Relaxed structures from a DFT study of interstitial F in amorphous In-Ga-Zn oxide (In:Ga:Zn = 3:1:2)

They can include metastable forms and reference structures, such as a clean host or a free molecule. Learned potentials proposed many of the starting structures, and made any amorphous part.

A periodic cell (FGa12In36O96Zn24, charge -1), relaxed in r2SCAN:
169
Lattice="12.9333 0 0 0 12.9333 0 0 0 12.9333" pbc="T T T"
O 4.817 8.457 0.012
O 7.123 6.734 0.193
O 8.038 4.14 0.269
O 7.092 10.601 0.316
Ga 1.084 4.89 0.486
O 7.585 0.815 0.622
Zn 3.336 2.564 0.623
In 6.123 4.817 0.759
O 10.454 12.798 0.764
O 10.302 2.982 0.958
O 4.304 5.639 1.007
O 12.242 5.052 1.084
In 8.889 11.514 1.082
Ga 0.138 11.629 1.149
O 0.035 0.559 1.344
O 1.79 6.511 1.324
Zn 11.164 6.676 1.253
Zn 8.497 7.725 1.265
Zn 5.922 9.275 1.348
O 12.106 8.39 1.408
In 1.261 8.592 1.432
O 2.004 3.696 1.544
O 9.626 9.597 1.642
In 3.626 11.824 1.919
O 1.744 10.902 2
O 3.075 0.982 2.062
O 5.597 12.605 2.116
In 10.904 1.324 2.184
In 8.918 4.24 2.244
O 9.537 6.351 2.282
Ga 7.243 1.019 2.493
O 7.161 8.398 2.615
In 3.147 5.327 2.701
Ga 11.157 9.437 2.651
O 12.252 10.867 2.746
O 8.759 2.136 2.82
O 4.749 10.072 2.772
O 6.881 4.88 2.858
O 8.04 12.184 2.94
In 1.193 1.309 2.985
O 12.455 2.461 3.23
In 12.474 4.489 3.353
Zn 4.134 1.903 3.467
O 6.03 1.96 3.505
O 1.61 8.615 3.493
O 4.268 6.839 3.704
In 6.217 11.297 3.716
O 10.377 4.29 3.814
O 12.119 6.557 3.765
In 6.41 6.782 3.805
O 10.684 0.226 3.95
O 4.097 3.87 3.94
Zn 8.486 8.907 3.986
O 1.472 5.197 4.09
In 1.023 10.696 4.143
In 3.686 8.779 4.222
O 10.446 8.902 4.258
In 10.168 6.35 4.395
O 2.445 1.821 4.637
Zn 9.381 2.503 4.636
O 0.639 12.749 4.556
In 6.196 3.665 4.738
In 9.062 12.173 4.825
O 8.295 7.115 4.889
In 0.789 7.205 4.934
O 3.067 10.673 4.87
O 7.743 10.384 5.018
O 8.066 0.905 5.369
In 2.424 3.783 5.403
O 5.528 8.39 5.378
O 5.482 12.257 5.424
O 6.141 5.614 5.633
In 11.804 0.534 5.701
O 8.185 3.771 5.674
Zn 11.192 9.873 5.745
O 0.181 9.685 5.796
Zn 1.853 0.503 5.968
O 2.572 7.601 5.984
O 10.698 2.244 6.056
Ga 4.104 11.354 6.229
In 4.428 6.626 6.273
O 10.533 11.7 6.3
O 0.509 3.727 6.379
O 5.548 2.646 6.544
O 10.316 5.876 6.537
In 8.053 5.714 6.632
In 6.507 0.82 6.683
In 6.823 9.264 6.741
O 3.535 4.792 6.79
O 12.849 6.807 6.877
O 2.874 12.324 7.128
O 0.258 0.703 7.322
O 2.953 2.196 7.406
In 9.237 2.754 7.399
In 12.046 4.817 7.394
O 4.915 10.27 7.528
Zn 10.988 7.423 7.627
O 10.916 9.311 7.617
O 7.671 7.552 7.689
Zn 0.227 9.863 7.733
Zn 0.99 2.469 7.75
Ga 4.432 3.457 7.802
Zn 1.637 7.118 7.797
O 7.758 10.658 8.021
O 8.03 1.269 8.111
O 4.447 7.509 8.212
In 9.865 10.999 8.237
O 5.33 0.102 8.345
Ga 3.578 0.679 8.305
O 8.459 4.476 8.38
O 10.986 3.353 8.707
O 5.409 4.814 8.696
O 1.589 8.822 8.764
In 3.608 9.315 8.944
O 2.373 5.84 9.076
Zn 0.436 12.758 9.142
In 6.084 11.258 9.198
Ga 4.191 6.041 9.298
O 10.046 6.86 9.287
O 12.764 10.962 9.252
O 12.443 5.667 9.421
Ga 8.297 7.397 9.406
O 0.919 3.238 9.535
O 2.291 0.479 9.614
Zn 9.983 4.81 9.583
O 9.932 12.415 9.629
O 4.212 2.647 9.652
Zn 7.002 4.328 9.682
In 8.284 0.857 10.075
Ga 1.081 5.029 10.081
Zn 11.97 2.494 10.194
O 5.204 9.664 10.32
Zn 2.42 2.408 10.355
O 7.509 6.074 10.484
O 2.695 10.675 10.507
O 7.831 8.711 10.591
O 7.098 2.644 10.68
Zn 11.418 6.761 10.73
O 12.529 0.689 10.785
In 0.767 9.798 10.812
O 7.177 12.1 10.794
O 4.521 6.558 11.003
Ga 5.338 2.366 11.139
O 12.198 8.406 11.134
O 9.772 1.59 11.332
O 4.98 0.596 11.416
Zn 7.961 10.405 11.364
In 3.086 12.64 11.408
O 10.414 5.016 11.494
In 6.191 7.725 11.477
In 10.863 12.587 11.563
O 1.711 5.383 11.778
Zn 3.813 9.795 11.948
O 12.717 3.172 12.009
O 9.689 10.837 12.013
O 2.386 1.684 12.122
Zn 8.663 5.835 12.143
O 2.062 8.724 12.44
Zn 0.5 1.376 12.498
In 3.237 6.85 12.611
In 10.928 9.247 12.553
O 12.399 10.81 12.553
F 1.484 12.179 12.63
Zn 8.625 2.306 12.726
Ga 11.275 3.946 12.734
O 9.945 7.389 12.715
O 5.026 3.153 12.796
In 6.075 12.455 12.819
O 4.154 11.472 12.88

A periodic cell (FGa12In36O96Zn24, charge -1), relaxed in HSE06:
169
Lattice="12.9333 0 0 0 12.9333 0 0 0 12.9333" pbc="T T T"
O 4.859 8.464 0.012
O 7.129 6.706 0.182
O 8.034 4.127 0.279
O 7.118 10.622 0.321
Ga 1.108 4.929 0.498
O 7.548 0.831 0.633
Zn 3.323 2.561 0.601
O 10.421 12.831 0.734
In 6.127 4.803 0.755
O 10.31 2.984 0.955
O 4.323 5.644 0.997
O 12.259 5.052 1.072
In 8.909 11.506 1.088
Zn 11.164 6.671 1.248
Ga 0.173 11.611 1.18
O 1.817 6.524 1.338
Zn 8.503 7.694 1.267
O 0.031 0.534 1.355
O 12.117 8.367 1.449
Zn 5.938 9.287 1.368
O 2.035 3.728 1.522
In 1.258 8.586 1.456
O 9.665 9.616 1.639
In 3.642 11.832 1.927
O 1.777 10.92 2.046
O 3.065 0.981 2.077
O 5.595 12.605 2.138
In 10.908 1.319 2.175
In 8.915 4.225 2.244
O 9.548 6.321 2.281
Ga 7.238 1.019 2.5
O 7.182 8.375 2.613
In 3.175 5.324 2.691
Ga 11.175 9.435 2.668
O 8.761 2.13 2.812
O 4.77 10.08 2.798
O 12.287 10.846 2.769
O 6.883 4.88 2.852
O 8.039 12.176 2.929
In 1.186 1.279 3
O 12.47 2.462 3.181
In 12.465 4.472 3.332
Zn 4.124 1.917 3.469
O 6.025 1.985 3.488
O 1.604 8.609 3.514
O 4.285 6.853 3.67
In 6.218 11.316 3.735
O 10.377 4.273 3.805
O 12.12 6.516 3.788
In 6.415 6.771 3.8
O 10.688 0.226 3.939
O 4.098 3.882 3.943
Zn 8.491 8.895 4.004
O 1.475 5.174 4.06
In 3.695 8.77 4.227
In 1.044 10.7 4.17
O 10.452 8.91 4.267
In 10.17 6.316 4.39
O 2.426 1.842 4.635
Zn 9.357 2.48 4.64
O 0.64 12.757 4.571
In 6.193 3.664 4.741
In 9.059 12.18 4.803
In 0.82 7.137 4.907
O 8.307 7.085 4.876
O 3.074 10.642 4.899
O 7.735 10.382 5.012
O 8.021 0.878 5.33
In 2.417 3.792 5.391
O 5.528 8.369 5.386
O 5.477 12.255 5.434
O 6.145 5.611 5.628
In 11.793 0.51 5.706
O 8.181 3.77 5.677
O 0.182 9.795 5.841
Zn 11.201 9.883 5.758
Zn 1.851 0.526 5.986
O 2.583 7.56 5.953
O 10.666 2.192 6.057
Ga 4.102 11.357 6.243
In 4.439 6.617 6.278
O 10.499 11.715 6.288
O 0.509 3.765 6.387
O 5.541 2.644 6.539
O 10.324 5.88 6.534
In 8.059 5.717 6.619
In 6.503 0.827 6.679
In 6.805 9.261 6.738
O 3.541 4.785 6.767
O 12.854 6.832 6.854
O 2.891 12.35 7.129
O 0.241 0.715 7.325
O 2.938 2.193 7.4
In 9.25 2.777 7.402
In 12.062 4.861 7.396
O 4.906 10.262 7.53
Zn 10.971 7.45 7.609
O 10.86 9.332 7.614
Zn 0.978 2.487 7.739
O 7.668 7.552 7.678
Ga 4.415 3.45 7.789
Zn 1.645 7.137 7.781
Zn 0.283 9.911 7.758
O 7.728 10.646 8.01
O 8.037 1.29 8.082
O 4.439 7.501 8.203
In 9.812 11.009 8.203
O 5.338 0.092 8.337
Ga 3.59 0.698 8.324
O 8.459 4.49 8.367
O 10.994 3.383 8.686
O 5.357 4.787 8.732
O 1.627 8.83 8.751
In 3.62 9.31 8.956
O 2.365 5.838 9.062
In 6.077 11.254 9.192
Zn 0.431 12.759 9.15
Ga 4.173 6.052 9.301
O 10.04 6.879 9.283
O 12.796 10.956 9.296
O 12.449 5.678 9.413
Ga 8.287 7.406 9.399
O 0.927 3.253 9.534
O 2.297 0.453 9.621
O 4.2 2.574 9.621
Zn 9.988 4.833 9.571
O 9.876 12.399 9.607
Zn 6.993 4.334 9.658
In 8.23 0.86 10.043
Ga 1.083 5.043 10.081
Zn 11.985 2.514 10.178
Zn 2.405 2.38 10.348
O 5.193 9.687 10.308
O 7.511 6.077 10.472
O 2.688 10.66 10.545
O 7.061 2.636 10.635
O 7.802 8.716 10.582
Zn 11.424 6.787 10.708
O 12.483 0.681 10.781
O 7.167 12.095 10.782
In 0.77 9.816 10.869
O 4.501 6.611 10.991
Ga 5.322 2.35 11.124
O 12.223 8.404 11.169
O 9.701 1.577 11.307
O 4.972 0.587 11.441
Zn 7.986 10.412 11.367
In 3.089 12.627 11.417
O 10.419 5.022 11.493
In 6.203 7.708 11.487
In 10.789 12.631 11.529
O 1.7 5.407 11.778
O 12.685 3.147 11.99
Zn 3.833 9.798 11.965
O 9.726 10.834 12.009
O 2.368 1.665 12.116
Zn 8.666 5.821 12.137
Zn 0.479 1.357 12.495
O 2.091 8.719 12.494
In 3.257 6.868 12.627
In 10.95 9.246 12.579
O 12.466 10.729 12.624
F 1.491 12.176 12.64
Zn 8.625 2.289 12.747
Ga 11.28 3.952 12.733
O 9.946 7.404 12.726
O 5.008 3.174 12.758
In 6.082 12.453 12.828
O 4.167 11.479 12.899
